Relaxed structures from a DFT study of interstitial Ti inside the layer in free-standing monolayer 2H-WS2

They can include metastable forms and reference structures, such as a clean host or a free molecule. Learned potentials proposed many of the starting structures, and made any amorphous part.

A slab (S72TiW36), relaxed in HSE06:
109
Lattice="18.9535 0 0 -9.4768 16.4142 0 0 0 19" pbc="T T F"
S 7.318 15.83 6.926
Ti 8.644 15.069 8.343
S -0.013 1.809 8.936
S 3.154 1.841 8.917
S 6.319 1.827 8.907
S 9.485 1.82 8.903
S 12.652 1.814 8.9
S 15.832 1.801 8.912
S 14.227 4.547 8.906
S -1.575 4.554 8.919
S 1.575 4.558 8.92
S 4.738 4.563 8.913
S 7.9 4.558 8.906
S 11.064 4.554 8.903
S -3.159 7.295 8.91
S -0.002 7.296 8.916
S 3.156 7.297 8.915
S 6.315 7.294 8.912
S 9.476 7.292 8.906
S 12.638 7.29 8.905
S -4.746 10.035 8.908
S -1.583 10.033 8.911
S 1.578 10.033 8.915
S 4.738 10.035 8.919
S 7.881 10.026 8.916
S 11.047 10.031 8.91
S -6.337 12.779 8.918
S -3.166 12.771 8.908
S 0 12.767 8.91
S 3.164 12.766 8.917
S 6.324 12.786 8.934
S 9.45 12.785 8.908
S -7.926 15.517 8.909
S -4.744 15.511 8.911
S -1.575 15.504 8.906
S 1.595 15.498 8.905
S 4.777 15.483 8.913
W 6.408 16.363 10.427
W -0.01 0.039 10.55
W 3.156 0.017 10.471
W 6.321 0.003 10.463
W -1.572 2.73 10.481
W 1.578 2.742 10.487
W 4.742 2.739 10.47
W 7.904 2.733 10.463
W 11.068 2.729 10.46
W 14.23 2.719 10.462
W -3.158 5.469 10.468
W -0.001 5.475 10.478
W 3.159 5.474 10.473
W 6.322 5.469 10.468
W 9.482 5.466 10.463
W 12.643 5.463 10.462
W -1.584 8.21 10.47
W 1.576 8.209 10.473
W 4.737 8.206 10.472
W 7.897 8.203 10.469
W 11.056 8.203 10.462
W 14.212 8.207 10.464
W -3.166 10.947 10.466
W -0.004 10.945 10.47
W 3.155 10.943 10.476
W 6.313 10.941 10.485
W 9.461 10.937 10.47
W 12.625 10.947 10.465
W -4.747 13.685 10.466
W -1.582 13.681 10.464
W 1.582 13.679 10.468
W 4.747 13.675 10.48
W 7.858 13.669 10.549
W 11.042 13.688 10.492
W 0.011 16.412 10.462
W 3.18 16.41 10.461
S 3.168 1.826 12.034
S 6.326 1.824 12.023
S 9.487 1.821 12.018
S 12.649 1.816 12.017
S 15.801 1.763 12.007
S 14.221 4.544 12.021
S -1.586 4.563 12.034
S 1.583 4.572 12.037
S 4.743 4.561 12.028
S 7.905 4.555 12.022
S 11.064 4.552 12.018
S -3.165 7.296 12.025
S -0.005 7.301 12.032
S 3.157 7.297 12.031
S 6.319 7.291 12.028
S 9.481 7.289 12.023
S 12.636 7.289 12.02
S -4.747 10.033 12.021
S -1.587 10.036 12.026
S 1.573 10.033 12.031
S 4.73 10.023 12.035
S 7.9 10.023 12.033
S 11.046 10.027 12.021
S -6.323 12.77 12.027
S -3.165 12.773 12.022
S -0.003 12.771 12.024
S 3.153 12.771 12.032
S -4.74 15.513 12.022
S -1.574 15.506 12.02
S 1.596 15.505 12.021
S 4.794 15.527 12.006
S -0.004 1.868 12.074
S 6.278 12.748 12.072
S 9.487 12.754 12.052
S -7.88 15.5 12.053
S 7.903 15.499 12.07

A slab (S72TiW36, charge +1, net moment 1 μB), relaxed in HSE06:
109
Lattice="18.9535 0 0 -9.4768 16.4142 0 0 0 19" pbc="T T F"
S 0.001 1.809 7.237
S 3.163 1.828 7.197
S 6.318 1.825 7.181
S 9.478 1.825 7.173
S 12.638 1.825 7.181
S 15.792 1.828 7.197
S -1.579 4.55 7.188
S 1.582 4.55 7.188
S 4.74 4.555 7.18
S 7.898 4.558 7.17
S 11.058 4.558 7.17
S 14.216 4.556 7.179
S -3.157 7.292 7.17
S 0.001 7.288 7.174
S 3.16 7.292 7.17
S 6.32 7.294 7.167
S 9.478 7.293 7.167
S 12.636 7.294 7.167
S -4.738 10.031 7.169
S -1.579 10.031 7.167
S 1.582 10.031 7.167
S 4.74 10.031 7.169
S 7.901 10.031 7.173
S 11.055 10.031 7.173
S -6.32 12.768 7.185
S -3.162 12.772 7.175
S 0.002 12.77 7.169
S 3.165 12.772 7.175
S 6.323 12.769 7.185
S 9.478 12.768 7.186
S -7.9 15.507 7.223
S -4.745 15.513 7.193
S -1.579 15.506 7.174
S 1.582 15.506 7.174
S 4.748 15.513 7.193
S 7.903 15.507 7.223
W 6.326 0.002 8.74
W 9.478 0.002 8.732
W 12.63 0.002 8.74
W 4.748 2.74 8.749
W 7.901 2.738 8.733
W 11.055 2.738 8.733
W 14.208 2.74 8.749
W -3.161 5.476 8.737
W 0.001 5.471 8.744
W 3.164 5.476 8.738
W 6.323 5.474 8.731
W 9.478 5.471 8.727
W 12.633 5.474 8.73
W -4.738 8.206 8.726
W -1.579 8.208 8.727
W 1.581 8.208 8.727
W 4.741 8.206 8.726
W 7.899 8.203 8.727
W 11.057 8.203 8.727
W -6.315 10.935 8.733
W -3.157 10.943 8.727
W 0.001 10.943 8.725
W 3.16 10.943 8.728
W 6.318 10.935 8.733
W 9.478 10.937 8.739
W -4.736 13.678 8.743
W -1.577 13.68 8.73
W 1.58 13.68 8.731
W 4.74 13.678 8.743
W 3.17 0.024 8.762
W 15.786 0.025 8.762
W 1.603 2.749 8.768
W 17.353 2.749 8.767
W 7.902 13.655 8.757
W 11.055 13.655 8.757
W 9.479 16.401 8.788
S 3.185 1.842 10.327
S 6.334 1.826 10.3
S 9.478 1.825 10.292
S 12.622 1.826 10.3
S 15.771 1.842 10.327
S -1.588 4.587 10.309
S 1.59 4.588 10.31
S 4.749 4.572 10.297
S 7.902 4.563 10.289
S 11.054 4.563 10.289
S 14.207 4.572 10.297
S -3.159 7.303 10.288
S 0.001 7.305 10.29
S 3.162 7.303 10.289
S 6.32 7.297 10.287
S 9.478 7.293 10.286
S 12.636 7.297 10.287
S -4.732 10.025 10.287
S -1.577 10.032 10.285
S 1.579 10.032 10.285
S 4.735 10.025 10.287
S 7.896 10.019 10.291
S 11.061 10.019 10.291
S -6.302 12.744 10.301
S 6.305 12.744 10.301
S 9.478 12.742 10.315
S -3.151 12.762 10.291
S 0.001 12.765 10.287
S 3.154 12.763 10.291
S -7.861 15.461 10.323
S -4.718 15.501 10.304
S -1.571 15.5 10.294
S 1.574 15.5 10.294
S 4.721 15.502 10.304
S 7.865 15.461 10.324
S 0.001 1.931 10.397
Ti 0.003 0.003 11.833

A slab (S72TiW36, net moment 2 μB), relaxed in HSE06:
109
Lattice="18.9535 0 0 -9.4768 16.4142 0 0 0 19" pbc="T T F"
S 0.002 2.141 7.716
S -7.621 15.345 7.716
S 7.626 15.345 7.716
S 3.164 1.827 7.934
S 6.324 1.831 7.899
S 9.479 1.829 7.895
S 12.633 1.831 7.899
S 15.793 1.827 7.934
S -1.598 4.596 7.913
S 1.602 4.596 7.913
S 4.748 4.561 7.899
S 7.902 4.562 7.896
S 11.056 4.562 7.896
S 14.209 4.561 7.899
S -3.16 7.307 7.89
S 0.002 7.307 7.89
S 3.164 7.307 7.89
S 6.323 7.294 7.895
S 9.479 7.293 7.896
S 12.634 7.294 7.895
S -4.728 10.024 7.89
S -1.575 10.033 7.888
S 1.579 10.033 7.888
S 4.732 10.024 7.89
S 7.903 10.025 7.899
S 11.055 10.025 7.899
S -6.296 12.732 7.913
S 6.3 12.732 7.913
S -3.147 12.762 7.89
S 0.002 12.765 7.888
S 3.151 12.762 7.89
S 9.479 12.763 7.934
S -4.695 15.504 7.913
S -1.566 15.5 7.89
S 1.57 15.5 7.89
S 4.699 15.504 7.913
W 0.002 0.001 8.451
W 0.002 10.944 9.448
W 6.35 0.004 9.456
W 9.479 0.001 9.451
W 12.608 0.004 9.456
W 4.751 2.743 9.465
W 7.903 2.741 9.456
W 11.054 2.74 9.456
W 14.207 2.743 9.465
W -1.584 2.78 9.481
W 1.588 2.78 9.481
W -3.174 5.497 9.456
W 0.002 5.503 9.461
W 3.178 5.497 9.456
W 6.325 5.474 9.456
W 9.479 5.472 9.455
W 12.632 5.474 9.456
W -4.736 8.208 9.451
W -1.577 8.216 9.45
W 1.581 8.217 9.45
W 4.74 8.208 9.451
W 7.901 8.203 9.456
W 11.057 8.203 9.456
W -6.303 10.916 9.456
W -3.149 10.94 9.45
W 3.153 10.94 9.45
W 6.307 10.916 9.456
W 9.479 10.932 9.465
W -7.861 13.653 9.481
W -4.71 13.664 9.461
W -1.57 13.675 9.45
W 1.574 13.675 9.45
W 4.714 13.664 9.461
W 7.865 13.652 9.481
W -6.275 16.399 9.481
W 6.279 16.399 9.481
Ti 0.002 0.001 10.836
S 3.172 1.831 11.016
S 6.333 1.829 11.019
S 9.479 1.825 11.013
S 12.625 1.829 11.019
S 15.785 1.831 11.016
S -1.605 4.619 11.015
S 1.609 4.619 11.015
S 4.75 4.569 11.019
S 7.903 4.562 11.015
S 11.055 4.562 11.015
S 14.207 4.569 11.019
S -3.16 7.313 11.013
S 0.002 7.318 11.017
S 3.164 7.313 11.013
S 6.32 7.296 11.013
S 9.479 7.292 11.015
S 12.637 7.296 11.013
S -4.723 10.021 11.013
S -1.573 10.034 11.01
S 1.577 10.034 11.01
S 4.727 10.021 11.013
S 7.896 10.019 11.019
S 11.061 10.019 11.019
S -6.279 12.714 11.015
S 6.283 12.714 11.015
S -3.138 12.757 11.017
S 0.002 12.763 11.01
S 3.142 12.757 11.016
S 9.479 12.754 11.016
S -4.671 15.498 11.015
S -1.561 15.497 11.013
S 1.565 15.497 11.013
S 4.675 15.498 11.015
S 0.002 2.217 11.284
S -7.555 15.307 11.284
S 7.559 15.307 11.284

A slab (S72TiW36, charge -1, net moment 1 μB), relaxed in HSE06:
109
Lattice="18.9535 0 0 -9.4768 16.4142 0 0 0 19" pbc="T T F"
S -0.034 2.19 7.692
S -7.594 15.289 7.69
S 7.692 15.385 7.741
S 6.294 1.82 7.903
S 9.463 1.823 7.897
S 12.625 1.829 7.899
S 15.785 1.841 7.927
S 4.723 4.54 7.903
S -1.613 4.618 7.914
S 1.582 4.616 7.902
S 7.882 4.551 7.9
S 11.041 4.556 7.897
S 14.199 4.564 7.898
S -3.165 7.314 7.887
S -0.002 7.322 7.887
S 3.159 7.31 7.892
S 6.311 7.284 7.897
S 9.466 7.284 7.897
S 12.626 7.29 7.895
S -4.725 10.015 7.887
S -1.57 10.036 7.886
S 1.584 10.04 7.886
S 4.737 10.029 7.891
S 7.897 10.019 7.899
S 11.052 10.015 7.898
S -6.283 12.707 7.913
S 6.317 12.746 7.91
S -3.136 12.751 7.886
S 0.011 12.766 7.886
S 3.162 12.768 7.889
S 9.487 12.752 7.928
S -4.687 15.476 7.902
S -1.566 15.495 7.892
S 1.577 15.502 7.89
S 4.72 15.512 7.91
S 3.105 1.792 7.961
W 0.096 0.053 8.426
W -1.58 8.223 9.449
W 1.578 8.226 9.45
W 14.213 8.206 9.45
W -3.145 10.934 9.449
W 0.008 10.947 9.447
W 3.159 10.946 9.449
W -1.564 13.667 9.449
W 1.582 13.677 9.449
W 12.617 0.002 9.454
W 15.775 0.004 9.473
W 4.714 2.721 9.468
W 7.881 2.728 9.457
W 11.042 2.735 9.455
W 14.198 2.745 9.462
W -1.604 2.801 9.48
W 1.503 2.816 9.474
W -0.005 5.523 9.46
W 3.161 5.495 9.456
W 6.303 5.461 9.457
W 9.463 5.464 9.455
W 12.62 5.471 9.455
W 15.767 5.511 9.454
W 4.736 8.21 9.452
W 7.89 8.195 9.456
W 11.048 8.195 9.455
W 6.311 10.926 9.455
W 9.476 10.924 9.462
W 12.657 10.899 9.454
W -7.851 13.626 9.48
W -4.695 13.648 9.459
W 4.729 13.673 9.457
W 7.89 13.661 9.473
W -6.285 16.308 9.474
W -3.136 16.404 9.455
W 0.002 16.41 9.451
Ti 0.114 0.063 10.737
S 3.103 1.791 10.989
S 6.302 1.815 11.018
S 9.465 1.819 11.012
S 12.619 1.827 11.016
S 15.778 1.842 11.013
S 4.723 4.55 11.018
S -1.621 4.641 11.011
S 1.589 4.633 11.02
S 7.884 4.552 11.013
S 11.042 4.557 11.013
S 14.197 4.571 11.016
S -3.165 7.32 11.014
S -0.002 7.331 11.018
S 3.158 7.315 11.011
S 6.308 7.287 11.012
S 9.467 7.285 11.013
S 12.629 7.291 11.011
S -4.72 10.013 11.014
S -1.569 10.037 11.009
S 1.582 10.041 11.01
S 4.732 10.028 11.012
S 7.892 10.015 11.016
S 11.058 10.01 11.016
S -6.266 12.69 11.011
S -3.128 12.746 11.017
S 6.304 12.735 11.01
S 9.484 12.745 11.012
S 0.011 12.764 11.009
S 3.155 12.765 11.013
S -4.668 15.473 11.02
S -1.562 15.491 11.011
S 1.573 15.498 11.012
S 4.703 15.506 11.009
S 7.648 15.36 11.235
S -0.039 2.258 11.308
S -7.537 15.25 11.31

A slab (S72TiW36, charge -2), relaxed in HSE06:
109
Lattice="18.9535 0 0 -9.4768 16.4142 0 0 0 19" pbc="T T F"
S 0.001 2.154 7.71
S -7.61 15.338 7.71
S 7.615 15.34 7.71
S 3.144 1.815 7.948
S 6.316 1.827 7.906
S 9.479 1.828 7.902
S 12.641 1.828 7.906
S 15.812 1.816 7.948
S -1.594 4.609 7.909
S 1.598 4.608 7.909
S 4.741 4.556 7.906
S 7.899 4.56 7.905
S 11.058 4.561 7.905
S 14.216 4.556 7.906
S -3.158 7.31 7.894
S 0.002 7.316 7.891
S 3.162 7.31 7.894
S 6.322 7.295 7.902
S 9.479 7.296 7.905
S 12.635 7.295 7.902
S -4.725 10.023 7.894
S -1.573 10.034 7.889
S 1.577 10.034 7.889
S 4.729 10.024 7.894
S 7.903 10.033 7.906
S 11.054 10.033 7.906
S -6.283 12.729 7.909
S 6.287 12.73 7.909
S -3.14 12.758 7.891
S 0.002 12.763 7.889
S 3.144 12.758 7.891
S 9.479 12.786 7.948
S -4.686 15.493 7.909
S -1.564 15.497 7.894
S 1.569 15.498 7.894
S 4.691 15.494 7.909
W 0.003 0.001 8.427
W 4.737 2.735 9.468
W 7.899 2.737 9.461
W 11.058 2.737 9.461
W 14.219 2.735 9.469
W -1.553 2.801 9.478
W 1.555 2.801 9.478
W -3.167 5.502 9.459
W 0.002 5.515 9.462
W 3.17 5.502 9.459
W 6.32 5.472 9.461
W 9.479 5.472 9.461
W 12.637 5.473 9.461
W -4.733 8.21 9.456
W -1.576 8.222 9.453
W 1.58 8.222 9.453
W 4.737 8.21 9.455
W 7.899 8.208 9.461
W 11.058 8.208 9.461
W -6.295 10.92 9.459
W -3.144 10.938 9.453
W 0.002 10.944 9.451
W 3.148 10.938 9.453
W 6.299 10.921 9.459
W 9.479 10.947 9.469
W -7.827 13.669 9.478
W -4.699 13.658 9.462
W -1.566 13.671 9.453
W 1.571 13.671 9.453
W 4.704 13.658 9.462
W 7.832 13.67 9.478
W -6.273 16.36 9.478
W -3.126 16.408 9.459
W 0.002 16.412 9.455
W 3.131 16.409 9.459
W 6.277 16.362 9.478
Ti 0.003 0.001 10.675
S 3.145 1.816 11.003
S 6.322 1.823 11.02
S 9.478 1.823 11.016
S 12.635 1.823 11.02
S 15.811 1.816 11.003
S -1.599 4.626 11.018
S 1.603 4.626 11.018
S 4.74 4.563 11.02
S 7.899 4.56 11.017
S 11.058 4.561 11.018
S 14.217 4.564 11.02
S -3.157 7.315 11.017
S 0.002 7.324 11.02
S 3.161 7.315 11.016
S 6.318 7.297 11.016
S 9.479 7.296 11.018
S 12.639 7.297 11.016
S -4.72 10.022 11.017
S -1.571 10.035 11.014
S 1.575 10.035 11.014
S 4.724 10.022 11.016
S 7.897 10.03 11.02
S 11.061 10.03 11.02
S -6.269 12.716 11.018
S 6.274 12.717 11.018
S -3.132 12.753 11.02
S 0.002 12.76 11.014
S 3.137 12.753 11.02
S 9.479 12.785 11.003
S -4.669 15.489 11.018
S -1.561 15.493 11.016
S 1.565 15.494 11.017
S 4.673 15.489 11.018
S 0.001 2.211 11.29
S -7.56 15.309 11.29
S 7.565 15.311 11.29

A slab (S72TiW36, charge +2, net moment 2 μB), relaxed in rev-vdW-DF2:
109
Lattice="19.0394 0 0 -9.5197 16.4886 0 0 0 19" pbc="T T F"
S 0.013 2.186 7.708
S -7.62 15.407 7.708
S 7.654 15.411 7.769
S 6.352 1.845 7.92
S 9.517 1.838 7.917
S 12.679 1.842 7.917
S 15.855 1.846 7.939
S -1.616 4.632 7.925
S 1.614 4.637 7.923
S 4.773 4.579 7.92
S 7.935 4.581 7.919
S 11.098 4.582 7.915
S 14.262 4.584 7.914
S -3.179 7.344 7.906
S 0.001 7.345 7.909
S 3.181 7.341 7.915
S 6.35 7.323 7.917
S 9.517 7.32 7.915
S 12.686 7.324 7.911
S -4.749 10.063 7.906
S -1.582 10.079 7.908
S 1.587 10.08 7.911
S 4.754 10.066 7.914
S 7.935 10.059 7.916
S 11.101 10.059 7.913
S -6.316 12.773 7.924
S -3.158 12.818 7.909
S 0.004 12.823 7.911
S 3.163 12.819 7.913
S 6.323 12.779 7.932
S 9.526 12.808 7.939
S -4.697 15.568 7.923
S -1.571 15.573 7.915
S 1.574 15.573 7.914
S 4.709 15.575 7.932
S 3.174 1.833 7.963
W 0.022 0.013 8.32
W 6.377 0.011 9.496
W 9.521 0.006 9.495
W 12.662 0.012 9.496
W 15.824 0.004 9.513
W -1.595 2.796 9.506
W 1.574 2.815 9.512
W 4.772 2.755 9.508
W 7.937 2.753 9.499
W 11.098 2.755 9.496
W 14.263 2.757 9.499
W 0.001 5.527 9.495
W 3.198 5.517 9.496
W 6.352 5.497 9.498
W 9.518 5.495 9.496
W 12.682 5.499 9.493
W 15.84 5.525 9.488
W 4.765 8.242 9.494
W 7.935 8.234 9.496
W 11.104 8.234 9.492
W 14.275 8.242 9.487
W -1.588 8.253 9.488
W 1.588 8.254 9.491
W -3.166 10.987 9.488
W 0.001 10.993 9.49
W 3.17 10.989 9.493
W 6.341 10.96 9.496
W 9.519 10.974 9.498
W 12.704 10.955 9.488
W -7.895 13.709 9.506
W -4.733 13.726 9.495
W -1.577 13.737 9.491
W 1.582 13.739 9.493
W 4.736 13.727 9.499
W 7.915 13.702 9.513
W -6.295 16.444 9.512
Ti 0.031 0.018 10.751
S 3.17 1.83 11.065
S 6.358 1.839 11.082
S 9.519 1.836 11.076
S 12.678 1.843 11.078
S 15.855 1.853 11.072
S -1.624 4.643 11.063
S 1.617 4.65 11.074
S 4.772 4.587 11.082
S 7.937 4.583 11.077
S 11.101 4.584 11.075
S 14.264 4.591 11.072
S -3.18 7.346 11.069
S 3.178 7.345 11.073
S 6.35 7.326 11.076
S 9.521 7.322 11.074
S 12.69 7.327 11.07
S -0.002 7.35 11.073
S -4.748 10.062 11.069
S -1.584 10.078 11.068
S 1.584 10.08 11.071
S 4.752 10.065 11.075
S 7.935 10.058 11.078
S 11.108 10.058 11.072
S -6.31 12.76 11.063
S -3.155 12.812 11.073
S 0.002 12.821 11.071
S 3.158 12.816 11.077
S 6.316 12.771 11.07
S 9.532 12.804 11.071
S -4.684 15.564 11.074
S -1.569 15.569 11.073
S 1.572 15.571 11.075
S 4.698 15.573 11.07
S -0.005 2.218 11.292
S -7.602 15.375 11.292
S 7.637 15.401 11.263

A slab (S72TiW36, charge +1, net moment 3 μB), relaxed in rev-vdW-DF2:
109
Lattice="19.0394 0 0 -9.5197 16.4886 0 0 0 19" pbc="T T F"
S -0.001 2.181 7.729
S -7.632 15.398 7.729
S 7.634 15.4 7.73
S 3.179 1.835 7.939
S 6.355 1.842 7.909
S 9.52 1.838 7.908
S 12.684 1.842 7.909
S 15.86 1.836 7.939
S -1.615 4.638 7.917
S 1.615 4.638 7.917
S 4.773 4.583 7.909
S 7.938 4.583 7.909
S 11.102 4.583 7.909
S 14.267 4.583 7.909
S -3.179 7.344 7.902
S 0 7.348 7.9
S 3.179 7.344 7.902
S 6.352 7.325 7.907
S 9.52 7.323 7.909
S 12.688 7.325 7.907
S -4.749 10.063 7.902
S -1.583 10.078 7.9
S 1.584 10.079 7.901
S 4.75 10.064 7.902
S 7.937 10.064 7.909
S 11.103 10.064 7.908
S -6.31 12.771 7.917
S -3.156 12.815 7.9
S 0 12.821 7.901
S 3.157 12.815 7.9
S 6.311 12.772 7.917
S 9.52 12.817 7.939
S -4.696 15.568 7.917
S -1.57 15.57 7.902
S 1.571 15.57 7.902
S 4.697 15.569 7.917
W 0.002 0.001 8.339
W 6.383 0.007 9.484
W 9.52 0.003 9.483
W 12.657 0.007 9.484
W -1.588 2.807 9.498
W 1.588 2.807 9.498
W 4.772 2.755 9.491
W 7.938 2.753 9.487
W 11.101 2.754 9.487
W 14.268 2.755 9.491
W 0 5.534 9.486
W 3.197 5.525 9.484
W 6.354 5.498 9.487
W 9.52 5.496 9.487
W 12.686 5.498 9.487
W 15.842 5.525 9.484
W 4.763 8.243 9.483
W 7.935 8.237 9.486
W 11.104 8.237 9.486
W 14.277 8.243 9.483
W -1.587 8.254 9.481
W 1.588 8.254 9.481
W -3.165 10.987 9.481
W 0 10.993 9.48
W 3.165 10.987 9.481
W 6.334 10.958 9.484
W 9.52 10.978 9.491
W 12.706 10.957 9.484
W -7.883 13.709 9.497
W -4.727 13.721 9.486
W -1.578 13.736 9.481
W 1.578 13.737 9.481
W 4.728 13.722 9.486
W 7.884 13.71 9.498
W -6.295 16.46 9.497
W 6.296 16.461 9.498
Ti 0.003 0.001 10.733
S 3.178 1.835 11.053
S 6.358 1.838 11.066
S 9.52 1.835 11.063
S 12.681 1.839 11.066
S 15.861 1.836 11.053
S -1.618 4.648 11.057
S 1.618 4.648 11.058
S 4.771 4.587 11.066
S 7.937 4.583 11.065
S 11.102 4.583 11.065
S 14.268 4.588 11.066
S -3.178 7.347 11.063
S 3.178 7.347 11.063
S 6.349 7.327 11.063
S 9.52 7.324 11.065
S 12.691 7.327 11.063
S 0 7.353 11.064
S -4.746 10.063 11.062
S -1.582 10.079 11.06
S 1.583 10.079 11.06
S 4.747 10.064 11.063
S 7.933 10.063 11.066
S 11.107 10.063 11.066
S -6.303 12.763 11.057
S -3.152 12.812 11.064
S 0 12.82 11.06
S 3.153 12.813 11.064
S 6.304 12.764 11.058
S 9.52 12.818 11.053
S -4.686 15.566 11.057
S -1.568 15.568 11.063
S 1.569 15.568 11.063
S 4.687 15.566 11.058
S -0.001 2.21 11.271
S -7.606 15.383 11.271
S 7.609 15.385 11.27

A slab (S72TiW36, net moment 2 μB), relaxed in rev-vdW-DF2:
109
Lattice="19.0394 0 0 -9.5197 16.4886 0 0 0 19" pbc="T T F"
S 0 2.159 7.692
S -7.65 15.409 7.692
S 7.651 15.41 7.692
S 3.175 1.833 7.931
S 6.351 1.839 7.899
S 9.52 1.836 7.898
S 12.689 1.839 7.9
S 15.865 1.833 7.932
S -1.608 4.62 7.91
S 1.609 4.62 7.91
S 4.768 4.581 7.899
S 7.936 4.582 7.899
S 11.104 4.582 7.899
S 14.272 4.581 7.899
S -3.176 7.34 7.892
S 0 7.342 7.891
S 3.177 7.34 7.893
S 6.35 7.327 7.898
S 9.52 7.325 7.899
S 12.69 7.327 7.898
S -4.751 10.068 7.892
S -1.583 10.078 7.891
S 1.585 10.078 7.891
S 4.752 10.068 7.893
S 7.937 10.069 7.9
S 11.103 10.069 7.9
S -6.323 12.786 7.91
S -3.162 12.818 7.891
S 0.001 12.822 7.891
S 3.163 12.818 7.891
S 6.324 12.786 7.911
S 9.52 12.823 7.932
S -4.715 15.572 7.91
S -1.574 15.57 7.892
S 1.575 15.57 7.893
S 4.716 15.572 7.91
W 0.001 0.001 8.382
W 6.376 0.004 9.473
W 9.52 0.001 9.471
W 12.664 0.004 9.474
W -1.584 2.791 9.492
W 1.585 2.79 9.492
W 4.769 2.753 9.481
W 7.937 2.752 9.475
W 11.103 2.752 9.475
W 14.271 2.753 9.481
W 0 5.526 9.477
W 3.191 5.52 9.474
W 6.351 5.498 9.475
W 9.52 5.496 9.476
W 12.689 5.498 9.475
W 15.849 5.52 9.474
W -4.76 8.244 9.471
W 4.761 8.244 9.472
W 7.935 8.24 9.476
W 11.105 8.24 9.475
W -1.586 8.253 9.47
W 1.586 8.253 9.47
W -3.165 10.989 9.47
W 0 10.993 9.469
W 3.166 10.989 9.47
W 6.335 10.966 9.474
W 9.52 10.983 9.482
W 12.705 10.966 9.474
W -7.895 13.721 9.492
W -4.734 13.726 9.477
W -1.579 13.736 9.47
W 1.58 13.736 9.47
W 4.735 13.726 9.478
W 7.896 13.722 9.492
W -6.311 16.466 9.492
W 6.312 16.466 9.492
Ti 0.001 0.001 10.762
S 3.176 1.834 11.044
S 9.52 1.833 11.05
S 15.864 1.834 11.044
S -1.613 4.635 11.048
S 1.613 4.634 11.048
S -3.175 7.344 11.05
S 12.693 7.328 11.05
S -4.747 10.067 11.05
S -1.582 10.079 11.048
S 1.583 10.079 11.048
S -6.312 12.775 11.048
S 0 12.82 11.048
S 6.314 12.775 11.049
S 9.52 12.821 11.045
S -4.699 15.569 11.048
S -1.572 15.567 11.05
S 4.7 15.569 11.049
S 6.356 1.836 11.054
S 12.684 1.836 11.055
S 4.768 4.586 11.054
S 7.936 4.582 11.052
S 11.104 4.582 11.052
S 14.272 4.586 11.054
S 0 7.348 11.053
S 3.176 7.344 11.05
S 6.347 7.328 11.05
S 9.52 7.325 11.052
S 4.748 10.067 11.051
S 7.932 10.067 11.055
S 11.108 10.067 11.055
S -3.156 12.815 11.053
S 3.156 12.815 11.053
S 1.572 15.567 11.05
S 0 2.21 11.308
S -7.606 15.384 11.308
S 7.608 15.385 11.308

A slab (S72TiW36, charge -1, net moment 1 μB), relaxed in rev-vdW-DF2:
109
Lattice="19.0394 0 0 -9.5197 16.4886 0 0 0 19" pbc="T T F"
S -0.025 2.2 7.669
S -7.626 15.366 7.67
S 7.714 15.446 7.731
S 6.327 1.831 7.902
S 9.51 1.833 7.898
S 12.685 1.838 7.899
S 15.863 1.846 7.924
S -1.617 4.641 7.908
S 1.594 4.64 7.896
S 4.749 4.564 7.901
S 7.922 4.574 7.901
S 11.095 4.578 7.898
S 14.267 4.585 7.897
S -3.177 7.349 7.886
S 3.175 7.345 7.892
S 6.342 7.319 7.898
S 9.512 7.32 7.898
S 12.686 7.324 7.896
S 0 7.356 7.886
S -4.744 10.063 7.887
S -1.576 10.082 7.887
S 1.591 10.086 7.887
S 4.757 10.074 7.891
S 7.935 10.067 7.899
S 11.104 10.063 7.898
S -6.309 12.768 7.909
S -3.15 12.811 7.886
S 0.01 12.824 7.887
S 3.174 12.825 7.89
S 6.341 12.8 7.908
S 9.53 12.815 7.924
S -4.704 15.549 7.896
S -1.572 15.566 7.892
S 1.583 15.572 7.891
S 4.736 15.58 7.908
S 3.124 1.803 7.956
W 0.084 0.048 8.386
W 12.674 0.003 9.472
W 4.739 2.736 9.482
W 7.921 2.742 9.475
W 11.096 2.748 9.473
W -1.596 2.81 9.489
W 1.513 2.83 9.484
W 14.268 2.756 9.478
W -3.196 5.535 9.47
W -0.001 5.545 9.473
W 3.178 5.521 9.471
W 6.335 5.488 9.474
W 9.51 5.491 9.474
W 12.682 5.496 9.472
W -4.76 8.244 9.468
W 4.759 8.248 9.47
W 7.928 8.235 9.473
W 11.101 8.235 9.472
W -1.586 8.261 9.466
W 1.586 8.263 9.467
W -6.324 10.953 9.47
W -3.159 10.985 9.467
W 0.008 10.997 9.465
W 3.173 10.995 9.468
W 6.339 10.975 9.472
W 9.521 10.978 9.478
W -7.884 13.701 9.49
W -4.718 13.715 9.474
W -1.571 13.731 9.467
W 1.589 13.739 9.468
W 4.748 13.734 9.474
W 7.922 13.726 9.487
W -6.312 16.384 9.485
W -3.15 16.48 9.471
W 0.003 16.486 9.47
W 6.329 16.486 9.487
Ti 0.096 0.055 10.711
S 3.118 1.8 11.016
S 9.511 1.829 11.047
S 15.861 1.848 11.042
S 7.922 4.574 11.048
S 11.096 4.579 11.048
S 14.268 4.59 11.049
S -1.622 4.656 11.042
S 3.173 7.348 11.045
S 6.339 7.322 11.047
S 9.513 7.32 11.048
S 12.689 7.326 11.046
S -3.177 7.352 11.048
S -4.741 10.061 11.048
S -1.576 10.083 11.045
S 1.589 10.086 11.045
S 4.754 10.073 11.047
S 11.109 10.061 11.05
S -6.298 12.755 11.043
S 0.01 12.822 11.046
S 3.169 12.822 11.049
S 6.331 12.792 11.044
S 9.53 12.813 11.042
S -1.569 15.563 11.046
S 1.581 15.569 11.047
S 4.724 15.576 11.043
S 6.332 1.826 11.052
S 12.682 1.836 11.05
S 4.747 4.571 11.051
S 1.599 4.652 11.052
S -0.001 7.362 11.051
S 7.931 10.065 11.05
S -3.144 12.807 11.052
S -4.691 15.548 11.053
S -0.03 2.251 11.33
S -7.586 15.337 11.331
S 7.681 15.427 11.265
